Relaxed structures from a DFT study of interstitial H at the 30° Shockley partial in Si (Fd-3m)

They can include metastable forms and reference structures, such as a clean host or a free molecule. Learned potentials proposed many of the starting structures, and made any amorphous part.

The defect in the dipole's cell (HSi576, charge +1), relaxed in r2SCAN:
577
Lattice="20.5541 -18.8822 0.9265 19.5229 18.8822 -0.7957 0 0 15.3992" pbc="T T T"
Si 11.993 9.026 -0.319
Si 27.568 9.823 -0.26
Si 16.5 5.887 -0.151
Si 25.382 6.672 -0.173
Si 25.363 9.021 -0.182
Si 14.233 9.806 -0.203
Si 14.26 12.173 -0.183
Si 16.55 3.531 -0.084
Si 23.227 3.53 -0.068
Si 23.173 5.883 -0.122
Si 18.725 6.666 -0.122
Si 18.707 9.023 -0.138
Si 20.93 9.806 -0.133
Si 20.94 12.162 -0.105
Si 23.158 12.949 -0.131
Si 16.501 12.95 -0.116
Si 23.193 15.305 -0.066
Si 21.02 2.74 -0.044
Si 16.559 15.31 -0.043
Si 18.801 16.105 -0.018
Si 12.379 -0.411 0.141
Si 18.918 -0.398 0.086
Si 14.551 0.389 0.069
Si 21.125 0.387 0.068
Si 12.422 -2.778 0.266
Si 25.757 -2.75 0.253
Si 28.087 -6.666 0.402
Si 10.288 -6.033 0.435
Si 10.283 -3.725 0.436
Si 30.33 -3.457 0.436
Si 30.324 -5.848 0.501
Si 8.049 -6.726 0.558
Si 5.876 -2.773 0.671
Si 32.605 -2.749 0.81
Si 5.95 -0.392 0.848
Si 3.786 0.409 0.94
Si 39.544 -0.409 1.072
Si 37.351 0.398 1.122
Si 32.868 -0.407 1.19
Si 4.064 2.763 1.162
Si 6.332 3.528 1.242
Si 6.376 5.893 1.318
Si 33.136 3.627 1.413
Si 33.14 5.964 1.472
Si 8.626 6.645 1.518
Si 30.918 2.932 1.608
Si 28.704 6.714 1.617
Si 28.692 9.055 1.637
Si 10.875 9.835 1.579
Si 9.185 -0.624 1.716
Si 10.95 2.693 1.68
Si 13.136 5.878 1.68
Si 26.506 5.899 1.741
Si 15.358 9.028 1.736
Si 30.872 0.626 1.82
Si 13.173 3.515 1.762
Si 26.547 3.546 1.79
Si 19.843 5.88 1.812
Si 15.367 6.666 1.758
Si 22.059 6.664 1.802
Si 22.038 9.017 1.788
Si 17.589 9.807 1.783
Si 24.253 9.8 1.751
Si 24.254 12.148 1.775
Si 17.608 12.167 1.811
Si 19.837 12.952 1.829
Si 28.81 -0.409 1.923
Si 17.68 2.743 1.863
Si 24.351 2.743 1.857
Si 19.897 3.526 1.869
Si 19.887 15.309 1.9
Si 22.112 16.106 1.883
Si 15.597 -0.4 2.042
Si 22.282 -0.402 1.986
Si 11.245 0.367 2.037
Si 17.802 0.391 2.005
Si 24.492 0.391 1.952
Si 17.964 -16.115 2.093
Si 20.191 -15.319 2.077
Si 20.24 -12.961 2.149
Si 20.179 -3.535 2.114
Si 15.726 -2.753 2.128
Si 22.398 -2.754 2.12
Si 22.47 -12.179 2.167
Si 15.83 -12.149 2.2
Si 15.825 -9.801 2.228
Si 22.486 -9.819 2.196
Si 18.041 -9.022 2.191
Si 24.72 -9.043 2.244
Si 18.017 -6.67 2.179
Si 24.708 -6.68 2.222
Si 13.571 -5.904 2.242
Si 20.235 -5.889 2.17
Si 13.527 -3.551 2.192
Si 26.9 -3.534 2.22
Si 11.389 -9.061 2.348
Si 26.941 -5.897 2.3
Si 9.169 -2.883 2.327
Si 29.132 -2.727 2.297
Si 29.2 -9.855 2.402
Si 11.376 -6.724 2.371
Si 31.449 -6.664 2.463
Si 6.942 -5.955 2.5
Si 6.96 -3.617 2.546
Si 33.698 -5.914 2.66
Si 33.745 -3.549 2.734
Si 7.255 0.365 2.696
Si 36.007 -2.775 2.813
Si 2.716 -0.408 2.858
Si 0.525 0.399 2.909
Si 36.241 -0.413 3.03
Si 34.065 0.412 3.119
Si 7.477 2.705 3.15
Si 34.189 2.784 3.305
Si 32.034 6.719 3.422
H 30.919 0.591 3.488
Si 9.747 3.432 3.536
Si 29.797 3.681 3.547
Si 9.752 5.823 3.477
Si 29.803 6.002 3.546
Si 11.993 9.027 3.532
Si 11.988 6.646 3.578
Si 14.231 9.81 3.649
Si 27.581 9.813 3.585
Si 14.318 2.735 3.728
Si 27.651 2.772 3.721
Si 16.495 5.882 3.7
Si 23.182 5.882 3.724
Si 18.721 6.664 3.728
Si 25.392 6.675 3.673
Si 18.707 9.021 3.71
Si 25.369 9.025 3.665
Si 20.93 9.806 3.715
Si 14.253 12.179 3.674
Si 20.945 12.164 3.742
Si 16.494 12.953 3.738
Si 23.167 12.95 3.716
Si 21.026 2.741 3.803
Si 16.544 3.525 3.767
Si 23.234 3.529 3.778
Si 16.546 15.313 3.814
Si 23.215 15.308 3.778
Si 18.786 16.105 3.837
Si 18.956 -0.397 3.92
Si 25.561 -0.402 3.921
Si 14.439 0.386 3.949
Si 21.161 0.388 3.901
Si 27.744 0.414 3.851
Si 21.276 -16.116 3.994
Si 16.882 -15.31 4.041
Si 23.518 -15.322 4.02
Si 19.057 -2.75 4.028
Si 12.226 -0.428 4.047
Si 16.917 -12.953 4.109
Si 23.575 -12.963 4.094
Si 19.138 -12.17 4.083
Si 19.146 -9.813 4.113
Si 21.37 -9.033 4.118
Si 21.351 -6.676 4.103
Si 16.904 -5.891 4.105
Si 23.578 -5.899 4.132
Si 16.848 -3.539 4.052
Si 23.526 -3.542 4.068
Si 12.415 -2.774 4.122
Si 25.75 -2.752 4.11
Si 25.818 -12.19 4.16
Si 12.509 -9.831 4.243
Si 25.843 -9.823 4.183
Si 14.715 -9.027 4.163
Si 14.693 -6.678 4.155
Si 28.083 -9.045 4.3
Si 28.09 -6.665 4.254
Si 10.245 -5.913 4.292
Si 10.225 -3.552 4.299
Si 30.339 -3.459 4.295
Si 8.046 -6.723 4.407
Si 30.329 -5.849 4.352
Si 5.917 -2.792 4.512
Si 6.131 -0.43 4.635
Si 32.624 -2.754 4.66
Si 3.923 0.391 4.743
Si 39.479 -0.408 4.946
Si 33 -0.429 5.045
Si 37.281 0.4 5.009
Si 4.083 2.755 5.001
Si 6.346 3.518 5.076
Si 30.946 0.621 5.155
Si 6.385 5.886 5.159
Si 33.149 3.633 5.265
Si 33.145 5.968 5.329
Si 30.94 2.924 5.433
Si 8.631 6.643 5.363
Si 10.874 9.837 5.43
Si 10.922 2.679 5.544
Si 13.127 5.867 5.533
Si 28.699 6.718 5.502
Si 28.69 9.057 5.501
Si 13.158 3.5 5.616
Si 26.537 3.55 5.647
Si 26.501 5.902 5.596
Si 15.361 6.658 5.608
Si 22.061 6.663 5.647
Si 15.356 9.021 5.584
Si 22.037 9.016 5.636
Si 17.589 9.803 5.631
Si 24.252 9.797 5.6
Si 24.25 12.146 5.629
Si 17.684 2.744 5.709
Si 24.343 2.744 5.713
Si 19.9 3.527 5.716
Si 19.845 5.881 5.658
Si 17.611 12.163 5.657
Si 19.841 12.951 5.674
Si 19.894 15.308 5.741
Si 22.121 16.107 5.721
Si 15.632 -0.401 5.846
Si 28.932 -0.392 5.782
Si 17.828 0.392 5.825
Si 24.451 0.39 5.833
Si 20.181 -15.318 5.932
Si 22.253 -0.404 5.853
Si 17.951 -16.115 5.952
Si 20.235 -12.961 6.002
Si 22.465 -12.175 6.019
Si 22.485 -9.816 6.047
Si 18.041 -9.022 6.043
Si 18.015 -6.67 6.033
Si 20.232 -5.89 6.022
Si 13.534 -3.555 6.04
Si 20.175 -3.536 5.966
Si 15.731 -2.754 5.969
Si 22.392 -2.756 5.973
Si 11.089 0.348 5.987
Si 15.833 -12.147 6.051
Si 15.825 -9.799 6.08
Si 24.719 -9.039 6.096
Si 24.711 -6.676 6.073
Si 13.576 -5.907 6.084
Si 26.908 -3.526 6.072
Si 11.389 -9.065 6.173
Si 11.379 -6.729 6.171
Si 26.946 -5.891 6.151
Si 29.148 -2.724 6.156
Si 29.201 -9.857 6.251
Si 31.446 -6.662 6.32
Si 9.143 -2.873 6.305
Si 6.936 -5.958 6.354
Si 6.943 -3.621 6.424
Si 33.692 -5.906 6.52
Si 33.733 -3.539 6.606
Si 7.091 0.394 6.648
Si 35.995 -2.77 6.676
Si 2.771 -0.405 6.651
Si 0.576 0.399 6.713
Si 36.167 -0.407 6.932
Si 9.141 -0.621 6.96
Si 7.448 2.723 7.02
Si 33.966 0.423 7.054
Si 34.168 2.788 7.172
Si 9.746 5.828 7.331
Si 32.031 6.727 7.277
Si 9.732 3.44 7.392
Si 29.829 3.585 7.42
Si 29.825 5.937 7.4
Si 11.984 6.646 7.428
Si 11.993 9.026 7.381
Si 27.568 9.823 7.432
Si 16.5 5.886 7.548
Si 25.382 6.672 7.526
Si 25.363 9.021 7.515
Si 14.233 9.805 7.496
Si 14.261 12.172 7.518
Si 14.331 2.735 7.574
Si 27.65 2.773 7.568
Si 16.551 3.53 7.614
Si 23.225 3.53 7.63
Si 23.173 5.883 7.575
Si 18.725 6.666 7.576
Si 18.707 9.023 7.56
Si 20.931 9.805 7.565
Si 20.94 12.162 7.593
Si 16.502 12.949 7.583
Si 23.159 12.949 7.567
Si 23.193 15.305 7.632
Si 27.8 0.426 7.688
Si 21.018 2.739 7.654
Si 16.562 15.308 7.657
Si 18.803 16.104 7.681
Si 21.288 -16.116 7.836
Si 12.379 -0.411 7.839
Si 18.917 -0.398 7.78
Si 25.604 -0.402 7.751
Si 14.551 0.389 7.767
Si 21.123 0.386 7.76
Si 16.869 -15.313 7.9
Si 23.529 -15.325 7.859
Si 23.58 -12.966 7.938
Si 19.134 -12.172 7.936
Si 16.841 -3.536 7.904
Si 23.527 -3.54 7.916
Si 19.049 -2.751 7.879
Si 16.912 -12.955 7.964
Si 25.823 -12.196 8.005
Si 19.146 -9.815 7.964
Si 25.844 -9.827 8.03
Si 14.709 -9.028 8.015
Si 21.37 -9.033 7.969
Si 14.683 -6.679 8.008
Si 21.353 -6.676 7.953
Si 16.894 -5.889 7.957
Si 23.579 -5.897 7.982
Si 12.422 -2.778 7.965
Si 25.752 -2.752 7.959
Si 12.495 -9.81 8.096
Si 28.083 -9.047 8.149
Si 28.087 -6.667 8.106
Si 10.288 -6.034 8.134
Si 10.283 -3.725 8.135
Si 30.323 -5.848 8.208
Si 30.331 -3.458 8.159
Si 8.049 -6.726 8.252
Si 5.876 -2.773 8.368
Si 32.6 -2.721 8.528
Si 5.95 -0.392 8.544
Si 3.785 0.409 8.635
Si 39.555 -0.41 8.763
Si 37.367 0.399 8.818
Si 4.064 2.763 8.86
Si 6.332 3.528 8.941
Si 32.818 -0.378 8.979
Si 6.377 5.892 9.018
Si 33.117 3.615 9.134
Si 33.136 5.954 9.18
Si 8.626 6.644 9.217
Si 28.692 6.735 9.32
Si 28.686 9.069 9.335
Si 10.876 9.834 9.279
Si 9.184 -0.624 9.415
Si 10.95 2.693 9.379
Si 30.91 2.881 9.362
Si 13.137 5.877 9.379
Si 26.501 5.903 9.442
Si 15.359 9.026 9.434
Si 24.253 9.8 9.45
Si 13.174 3.514 9.461
Si 26.54 3.55 9.499
Si 19.842 5.88 9.51
Si 15.368 6.664 9.457
Si 22.059 6.664 9.501
Si 22.038 9.017 9.487
Si 17.591 9.806 9.482
Si 24.254 12.149 9.474
Si 17.61 12.165 9.51
Si 19.838 12.95 9.527
Si 17.68 2.743 9.562
Si 24.344 2.746 9.558
Si 19.897 3.526 9.568
Si 19.89 15.307 9.598
Si 22.114 16.105 9.581
Si 15.598 -0.399 9.74
Si 22.262 -0.403 9.684
Si 28.828 -0.383 9.664
Si 11.245 0.367 9.736
Si 17.803 0.391 9.702
Si 24.462 0.392 9.655
Si 17.969 -16.115 9.795
Si 20.194 -15.318 9.776
Si 20.242 -12.961 9.849
Si 20.176 -3.537 9.813
Si 15.726 -2.753 9.827
Si 22.393 -2.755 9.82
Si 15.825 -12.153 9.904
Si 22.471 -12.179 9.866
Si 15.823 -9.804 9.929
Si 22.486 -9.82 9.896
Si 18.039 -9.024 9.891
Si 24.719 -9.043 9.944
Si 18.015 -6.672 9.879
Si 24.707 -6.681 9.923
Si 13.571 -5.902 9.942
Si 20.232 -5.891 9.87
Si 13.527 -3.55 9.891
Si 26.899 -3.532 9.924
Si 11.387 -9.058 10.049
Si 26.938 -5.895 10.002
Si 9.168 -2.883 10.026
Si 29.122 -2.711 10.007
Si 30.889 0.618 9.96
Si 29.201 -9.856 10.102
Si 11.375 -6.721 10.071
Si 31.452 -6.666 10.165
Si 6.942 -5.955 10.197
Si 6.96 -3.617 10.243
Si 33.701 -5.911 10.359
Si 33.748 -3.546 10.433
Si 7.252 0.364 10.395
Si 36.015 -2.777 10.513
Si 2.721 -0.408 10.555
Si 0.534 0.399 10.605
Si 36.293 -0.422 10.731
Si 34.13 0.385 10.819
Si 7.476 2.705 10.85
Si 34.204 2.766 11.004
Si 32.029 6.723 11.123
Si 9.747 3.43 11.235
Si 29.789 3.725 11.247
Si 9.752 5.822 11.176
Si 29.789 6.034 11.246
Si 11.994 9.025 11.232
Si 11.988 6.644 11.277
Si 14.232 9.807 11.347
Si 27.577 9.822 11.285
Si 14.318 2.735 11.428
Si 27.653 2.771 11.419
Si 16.495 5.882 11.4
Si 23.179 5.884 11.425
Si 18.721 6.664 11.428
Si 25.388 6.679 11.374
Si 18.707 9.021 11.41
Si 25.367 9.028 11.365
Si 20.931 9.806 11.415
Si 14.257 12.175 11.369
Si 20.946 12.163 11.442
Si 16.498 12.949 11.437
Si 23.168 12.95 11.416
Si 21.024 2.742 11.503
Si 16.544 3.525 11.467
Si 23.23 3.531 11.479
Si 16.553 15.308 11.511
Si 23.215 15.308 11.479
Si 18.791 16.104 11.536
Si 18.951 -0.396 11.621
Si 25.521 -0.402 11.619
Si 14.441 0.386 11.649
Si 21.153 0.389 11.604
Si 27.691 0.403 11.552
Si 21.28 -16.116 11.693
Si 16.887 -15.311 11.741
Si 23.521 -15.322 11.719
Si 19.056 -2.75 11.728
Si 12.227 -0.428 11.746
Si 16.92 -12.955 11.809
Si 23.577 -12.963 11.794
Si 19.14 -12.17 11.783
Si 19.146 -9.814 11.813
Si 21.37 -9.033 11.817
Si 21.349 -6.677 11.803
Si 16.903 -5.89 11.805
Si 23.575 -5.9 11.832
Si 16.848 -3.538 11.752
Si 23.522 -3.544 11.767
Si 12.415 -2.773 11.822
Si 25.742 -2.749 11.809
Si 25.819 -12.189 11.86
Si 12.51 -9.828 11.944
Si 25.843 -9.822 11.882
Si 14.715 -9.025 11.863
Si 14.693 -6.676 11.855
Si 28.084 -9.044 11.999
Si 28.092 -6.665 11.952
Si 10.244 -5.91 11.992
Si 30.33 -5.847 12.049
Si 10.224 -3.55 11.999
Si 30.345 -3.458 11.989
Si 8.044 -6.717 12.107
Si 5.918 -2.794 12.212
Si 6.13 -0.431 12.336
Si 32.63 -2.74 12.352
Si 3.922 0.39 12.445
Si 30.936 0.615 12.424
Si 39.504 -0.411 12.648
Si 32.988 -0.408 12.709
Si 37.318 0.398 12.705
Si 4.083 2.754 12.701
Si 6.346 3.518 12.776
Si 33.137 3.62 12.947
Si 6.385 5.886 12.859
Si 33.144 5.957 13.021
Si 30.938 2.87 13.068
Si 8.631 6.643 13.063
Si 10.875 9.836 13.128
Si 10.922 2.679 13.244
Si 13.127 5.867 13.233
Si 28.69 6.737 13.2
Si 28.686 9.071 13.203
Si 13.158 3.499 13.316
Si 26.537 3.551 13.339
Si 26.498 5.904 13.296
Si 15.361 6.658 13.308
Si 22.061 6.664 13.349
Si 15.356 9.021 13.283
Si 22.037 9.016 13.337
Si 17.59 9.803 13.332
Si 24.252 9.798 13.301
Si 24.249 12.146 13.33
Si 28.988 -0.362 13.396
Si 17.684 2.744 13.41
Si 24.341 2.746 13.413
Si 19.9 3.527 13.417
Si 19.845 5.881 13.359
Si 17.612 12.162 13.358
Si 19.841 12.95 13.375
Si 19.895 15.308 13.442
Si 22.122 16.107 13.423
Si 15.632 -0.4 13.548
Si 17.829 0.393 13.528
Si 24.435 0.393 13.534
Si 17.962 -16.115 13.648
Si 20.188 -15.317 13.632
Si 22.242 -0.404 13.558
Si 20.238 -12.959 13.701
Si 22.468 -12.173 13.719
Si 15.83 -12.149 13.747
Si 22.487 -9.814 13.746
Si 18.04 -9.023 13.742
Si 18.014 -6.671 13.733
Si 20.231 -5.891 13.722
Si 13.534 -3.553 13.74
Si 20.174 -3.537 13.666
Si 15.731 -2.753 13.67
Si 22.39 -2.756 13.673
Si 11.089 0.348 13.687
Si 15.825 -9.801 13.778
Si 24.721 -9.036 13.795
Si 24.714 -6.673 13.771
Si 13.576 -5.905 13.784
Si 26.949 -5.884 13.847
Si 26.916 -3.516 13.765
Si 29.152 -2.695 13.834
Si 29.202 -9.857 13.95
Si 11.388 -9.061 13.872
Si 11.379 -6.725 13.871
Si 31.448 -6.664 14.014
Si 9.143 -2.873 14.005
Si 6.936 -5.958 14.057
Si 6.942 -3.621 14.126
Si 33.695 -5.91 14.213
Si 33.741 -3.544 14.287
Si 7.09 0.393 14.349
Si 36.001 -2.772 14.37
Si 2.774 -0.406 14.357
Si 0.579 0.398 14.422
Si 36.189 -0.41 14.614
Si 9.141 -0.621 14.66
Si 33.999 0.426 14.688
Si 7.448 2.723 14.72
Si 34.174 2.788 14.85
Si 29.833 3.582 15.047
Si 9.745 5.828 15.03
Si 32.032 6.728 14.965
Si 9.732 3.44 15.092
Si 29.827 5.935 15.078
Si 11.984 6.647 15.128
Si 27.826 0.421 15.319
Si 14.331 2.735 15.274
Si 27.657 2.77 15.259
Si 25.62 -0.401 15.431
Si 21.289 -16.116 15.537
Si 16.874 -15.311 15.592
Si 23.53 -15.325 15.56
Si 23.581 -12.965 15.638
Si 19.136 -12.171 15.634
Si 16.841 -3.535 15.604
Si 23.53 -3.538 15.614
Si 19.05 -2.75 15.58
Si 16.914 -12.954 15.658
Si 25.824 -12.196 15.704
Si 19.147 -9.814 15.663
Si 25.844 -9.827 15.729
Si 14.71 -9.027 15.713
Si 21.372 -9.032 15.668
Si 14.683 -6.678 15.707
Si 21.355 -6.675 15.652
Si 16.895 -5.889 15.656
Si 23.582 -5.896 15.68
Si 12.495 -9.809 15.792
Si 28.083 -9.046 15.847
